Relaxed surfaces of Ga2MgSiN4 (Pmn21)

Miller indices refer to the conventional cell with roughly a = 6.4 Å, b = 5.3 Å, c = 5.0 Å. A slab's termination, or an adsorbate's site, needn't be the most stable one. Unless it was free, the lattice is the bulk crystal's, which may come from another functional.

A (110) slab (12 Ga, 6 Mg, 24 N and 6 Si atoms), relaxed in r2SCAN+rVV10:
48
Lattice="5.0438 0 0 0 8.302 0 0 0 25.8545" pbc="T T F"
Mg 2.503 1.775 7.097
N 0.511 1.939 7.174
Ga 4.939 0.254 7.647
N 3.135 8.253 7.551
N 0.602 4.631 8.201
Si 0.023 3.016 8.416
Ga 2.422 4.704 8.377
N 3.305 3.067 8.504
N 0.787 7.608 9.014
Si 2.529 7.688 9.034
N 3.123 6.081 9.417
Ga 0.004 5.925 9.467
N 0.576 2.462 10.016
Ga 2.514 2.3 10.153
N 2.999 0.434 10.395
Mg 0.047 0.535 10.525
Mg 2.56 5.337 11.284
N 0.473 5.412 11.337
Ga 0.002 3.523 11.521
N 3.107 3.389 11.656
Ga 2.524 8.225 12.217
N 0.594 8.077 12.345
Si 5.036 6.477 12.649
N 3.3 6.546 12.739
N 0.778 2.762 13.115
Si 2.514 2.831 13.205
N 3.116 1.231 13.509
Ga 0.002 1.083 13.638
N 0.585 5.919 14.199
Ga 2.524 5.785 14.334
N 2.995 3.896 14.518
Mg 0.038 3.971 14.57
Mg 2.569 0.471 15.329
N 0.477 0.572 15.46
Ga 5.035 7.008 15.702
N 3.098 6.845 15.838
N 0.601 3.227 16.437
Ga 2.526 3.383 16.388
Si 0.007 1.62 16.821
N 3.309 1.7 16.841
N 0.783 6.241 17.35
Si 2.545 6.292 17.438
Ga 4.944 4.604 17.478
N 3.124 4.677 17.654
Ga 2.417 0.752 18.207
N 0.613 1.055 18.303
N 3.033 7.368 18.68
Mg 5.025 7.532 18.757

A (010) slab (8 Ga, 4 Mg, 16 N and 4 Si atoms), relaxed in r2SCAN+rVV10:
32
Lattice="5.0438 0 0 0 6.3547 0 0 0 23.1857" pbc="T T F"
N 3.128 1.445 7.158
N 3.128 4.909 7.158
Ga 4.913 1.56 7.376
Ga 4.913 4.795 7.376
N 0.809 0 7.817
Si 2.571 0 7.857
Mg 2.553 3.177 7.937
N 0.514 3.177 8.17
N 2.993 0 9.624
Mg 0.044 0 9.82
N 3.301 3.177 9.939
Si 5.031 3.177 9.891
Ga 2.532 1.573 10.65
N 0.594 1.761 10.674
N 0.594 4.594 10.674
Ga 2.532 4.782 10.65
N 3.116 1.416 12.512
Ga 0.01 1.604 12.536
Ga 0.01 4.75 12.536
N 3.116 4.938 12.512
N 0.779 0 13.247
Si 2.509 0 13.295
Mg 2.566 3.177 13.366
N 0.471 3.177 13.561
N 3.036 0 15.015
Mg 0.031 0 15.248
Si 0.049 3.177 15.329
N 3.331 3.177 15.369
Ga 2.391 1.618 15.809
Ga 2.391 4.737 15.809
N 0.606 1.732 16.028
N 0.606 4.623 16.028

A (230) slab (28 Ga, 14 Mg, 56 N and 14 Si atoms), relaxed in r2SCAN+rVV10:
112
Lattice="5.0438 0 0 0 21.8542 0 0 0 26.7248" pbc="T T F"
Mg 2.515 2.285 7.091
N 3.151 0.416 7.165
N 0.526 2.436 7.202
Ga 4.947 0.69 7.305
N 0.812 21.317 8.444
Si 2.573 21.345 8.476
Si 0.029 3.267 8.615
N 3.132 19.739 8.608
N 3.312 3.303 8.709
N 0.606 4.896 8.722
Mg 2.504 10.422 8.679
N 3.138 8.551 8.796
N 0.513 10.568 8.794
Ga 4.919 19.759 8.848
Ga 2.427 4.929 8.912
Ga 4.941 8.824 8.945
N 2.994 0.351 10.032
N 0.584 2.427 10.082
N 0.79 7.65 10.117
Si 2.531 7.72 10.148
Mg 2.548 18.612 10.137
Mg 0.057 0.455 10.191
Ga 2.523 2.22 10.172
Ga 0.008 5.909 10.224
N 3.126 6.072 10.21
Si 0.022 11.394 10.211
N 3.303 11.429 10.307
N 0.595 13.026 10.272
N 3.114 16.703 10.341
N 0.504 18.711 10.344
Ga 2.415 13.061 10.449
Ga 4.907 16.922 10.464
N 0.784 15.797 11.63
N 2.999 8.498 11.685
N 0.573 10.568 11.692
N 3.117 14.22 11.728
Si 2.527 15.869 11.692
Ga 2.538 21.321 11.701
Ga 0.005 3.167 11.763
Mg 0.049 8.571 11.834
Ga 2.511 10.373 11.786
Ga 5.04 14.046 11.761
N 0.594 21.156 11.814
N 3.112 3.003 11.864
Mg 2.564 4.985 11.896
Si 5.027 19.539 11.853
N 3.295 19.559 11.903
N 0.477 5.058 11.964
N 3.116 0.508 13.242
N 0.781 2.093 13.169
N 2.984 16.62 13.233
N 0.582 18.681 13.249
Ga 0.002 0.348 13.344
Si 2.519 2.143 13.266
Mg 0.034 16.696 13.327
Ga 2.53 18.527 13.34
Ga 2.524 7.647 13.381
Ga 0.008 11.322 13.385
Mg 2.556 13.154 13.398
Si 5.041 5.853 13.459
N 0.594 7.487 13.483
N 3.104 11.168 13.476
N 0.462 13.23 13.492
N 3.303 5.902 13.556
N 2.998 2.938 14.761
Mg 0.042 3.01 14.829
N 0.773 10.291 14.822
N 0.59 4.993 14.861
N 3.116 8.694 14.911
Si 2.505 10.31 14.871
Ga 5.032 19.477 14.939
Mg 2.571 21.279 14.89
Ga 2.527 4.828 14.961
Ga 0.016 8.529 15.024
Si 0.005 13.981 15.033
N 0.595 15.63 14.996
Ga 2.518 15.804 14.964
N 3.095 19.281 15.033
N 0.477 21.352 15.04
N 3.305 14.053 15.095
Ga 2.385 12.928 16.26
Ga 4.937 16.789 16.275
N 3.026 11.139 16.381
N 0.592 13.147 16.384
N 0.781 18.42 16.417
N 0.604 1.923 16.514
Ga 2.53 2.087 16.501
Mg 2.579 7.541 16.534
N 3.117 16.824 16.453
Si 2.543 18.456 16.514
Si 0.009 0.275 16.577
N 3.312 0.346 16.608
N 3.106 5.569 16.643
Ga 0.001 5.776 16.553
Mg 0.026 11.237 16.587
N 0.472 7.644 16.693
Ga 4.949 3.067 17.813
Ga 2.419 21.025 17.78
Ga 2.398 10.091 17.877
N 3.035 19.282 17.931
N 0.616 21.299 17.929
N 3.128 3.1 18.002
N 0.79 4.692 18.016
Mg 5.025 19.428 18.046
Si 2.551 4.728 18.11
N 0.61 10.111 18.117
Si 0.051 8.504 18.249
N 3.334 8.533 18.281
Ga 2.425 7.305 19.42
N 3.048 5.56 19.523
Mg 5.037 5.71 19.634
N 0.629 7.579 19.559

A (120) slab (20 Ga, 10 Mg, 40 N and 10 Si atoms), relaxed in r2SCAN+rVV10:
80
Lattice="5.0438 0 0 0 13.7866 0 0 0 27.4264" pbc="T T F"
N 3.149 0.678 7.145
Ga 4.945 0.933 7.314
Mg 2.513 2.544 7.28
N 0.524 2.682 7.414
N 3.131 11.785 8.302
N 0.81 13.37 8.306
Si 2.571 13.396 8.342
Ga 4.92 11.772 8.538
Si 0.024 3.351 8.909
N 3.307 3.378 9.004
N 0.599 4.96 9.21
Ga 2.421 4.966 9.399
N 3.116 8.565 9.715
Mg 2.549 10.484 9.691
Ga 4.91 8.768 9.877
N 0.503 10.566 9.908
N 2.992 0.296 9.982
Mg 0.054 0.377 10.148
Ga 2.518 2.133 10.334
N 0.58 2.351 10.271
Ga 0 5.779 10.824
N 3.118 5.945 10.828
N 0.785 7.531 10.923
Si 2.529 7.589 10.969
Si 5.03 11.228 11.497
Ga 2.535 13.014 11.537
N 3.297 11.244 11.554
N 0.593 12.841 11.63
Ga 0 2.891 12.025
N 3.108 2.721 12.105
Mg 2.558 4.679 12.377
N 0.473 4.746 12.451
N 2.996 8.185 12.575
Mg 0.042 8.238 12.739
N 0.589 10.228 12.786
Ga 2.53 10.061 12.859
N 3.114 0.09 13.184
N 0.778 1.67 13.299
Ga 5.043 13.702 13.267
Si 2.514 1.707 13.398
Si 5.036 5.362 14.028
N 3.3 5.399 14.128
N 0.592 6.979 14.242
Ga 2.521 7.154 14.16
N 3.111 10.628 14.641
Ga 0.008 10.795 14.568
Mg 2.564 12.618 14.688
N 0.474 12.671 14.851
N 2.995 2.324 14.976
Mg 0.036 2.391 15.049
N 0.586 4.349 15.322
Ga 2.522 4.178 15.402
N 3.115 8.015 15.797
Ga 0.014 7.842 15.89
N 0.775 9.612 15.872
Si 2.508 9.629 15.93
Si 0.007 13.267 16.457
N 3.307 13.325 16.504
N 0.596 1.125 16.598
Ga 2.522 1.291 16.602
Ga 5.04 4.936 17.092
N 3.102 4.719 17.155
Mg 2.576 6.692 17.278
N 0.47 6.774 17.444
N 3.025 10.29 17.518
Ga 2.388 12.088 17.55
Mg 0.027 10.372 17.736
N 0.594 12.291 17.712
Ga 4.943 2.104 18.027
N 3.121 2.11 18.217
N 0.785 3.692 18.423
Si 2.546 3.718 18.517
Ga 2.398 9.085 18.888
Si 0.049 7.46 19.085
N 3.332 7.486 19.121
N 0.609 9.071 19.125
N 3.046 4.388 20.012
Mg 5.035 4.526 20.146
Ga 2.423 6.136 20.112
N 0.627 6.392 20.282

A (100) slab (8 Ga, 4 Mg, 16 N and 4 Si atoms), relaxed in r2SCAN+rVV10 with the first 16 atoms held:
32
Lattice="5.0438 0 0 0 5.3424 0 0 0 25.6121" pbc="T T F"
N 0.586 1.751 10.337
Ga 2.515 1.762 10.52
Ga 5.037 3.581 10.498
N 3.107 3.591 10.68
N 2.996 0.726 12.097
Mg 0.03 0.857 12.097
N 0.774 4.294 12.097
Si 2.508 4.392 12.097
N 3.107 3.591 13.515
Ga 2.515 1.762 13.675
Ga 5.037 3.581 13.697
N 0.586 1.751 13.857
N 3.296 1.048 15.275
Si 5.03 0.951 15.275
Mg 2.552 4.486 15.275
N 0.474 4.616 15.275
N 3.115 3.637 7.075
N 0.62 1.762 7.482
Ga 2.455 1.979 7.456
Ga 4.886 3.481 7.466
Mg 2.552 4.511 8.837
Si 0.002 0.953 8.883
N 3.308 1.049 8.899
N 0.488 4.617 8.894
N 0.58 1.744 16.719
Ga 2.513 1.767 16.917
Ga 0.012 3.582 16.908
N 3.129 3.578 17.079
Si 2.363 4.614 18.19
N 3.022 0.765 18.481
Mg 5.03 0.832 18.5
N 0.769 4.315 18.489

A (110) slab (20 Ga, 10 Mg, 40 N and 10 Si atoms), relaxed in r2SCAN+rVV10 with the first 32 atoms held:
80
Lattice="5.0438 0 0 0 8.302 0 0 0 34.0331" pbc="T T F"
N 0.774 2.763 13.147
Si 2.508 2.826 13.222
N 3.107 1.226 13.521
Ga 5.037 1.08 13.63
N 0.586 5.912 14.157
Ga 2.515 5.779 14.283
N 2.996 3.905 14.506
Mg 0.03 3.989 14.605
Mg 2.552 0.455 15.339
N 0.474 0.538 15.438
Ga 5.037 6.966 15.661
N 3.107 6.834 15.786
Ga 2.515 3.364 16.313
N 0.586 3.217 16.423
Si 5.03 1.618 16.722
N 3.296 1.68 16.796
N 0.774 6.201 17.237
Si 2.508 6.264 17.311
N 3.107 4.664 17.611
Ga 5.037 4.518 17.72
N 0.586 1.048 18.247
Ga 2.515 0.915 18.372
N 2.996 7.343 18.595
Mg 0.03 7.427 18.694
Mg 2.552 3.892 19.428
N 0.474 3.976 19.527
Ga 5.037 2.102 19.75
N 3.107 1.97 19.876
Ga 2.515 6.802 20.403
N 0.586 6.655 20.512
Si 5.03 5.055 20.811
N 3.296 5.118 20.886
Mg 2.498 1.777 7.098
N 0.507 1.939 7.175
N 3.13 8.253 7.542
Ga 4.934 0.252 7.638
N 0.597 4.628 8.187
Si 0.019 3.016 8.417
Ga 2.417 4.703 8.364
N 3.301 3.067 8.506
N 0.783 7.606 9.004
Si 2.524 7.688 9.025
N 3.119 6.08 9.402
Ga 0 5.921 9.452
N 0.572 2.467 10.021
Ga 2.509 2.303 10.156
N 2.994 0.436 10.386
Mg 0.042 0.537 10.512
Mg 2.557 5.327 11.263
N 0.47 5.407 11.316
Ga 0 3.518 11.537
N 3.102 3.381 11.667
Ga 2.518 8.231 12.209
N 0.588 8.082 12.33
Si 5.034 6.476 12.619
N 3.298 6.546 12.707
N 0.776 1.335 21.326
Si 2.512 1.405 21.414
N 3.11 8.102 21.703
Ga 5.04 7.953 21.824
N 0.58 4.5 22.366
Ga 2.522 4.364 22.496
N 2.992 2.475 22.717
Mg 0.035 2.555 22.77
Mg 2.563 7.345 23.521
N 0.472 7.446 23.647
Ga 5.031 5.579 23.878
N 3.094 5.414 24.012
N 0.597 1.801 24.631
Ga 2.522 1.96 24.581
Si 0.002 0.193 25.008
N 3.305 0.275 25.029
N 0.779 4.814 25.527
Si 2.541 4.866 25.616
Ga 4.939 3.178 25.669
N 3.119 3.253 25.846
Ga 2.412 7.629 26.395
N 0.608 7.931 26.491
N 3.029 5.943 26.858
Mg 5.02 6.104 26.935
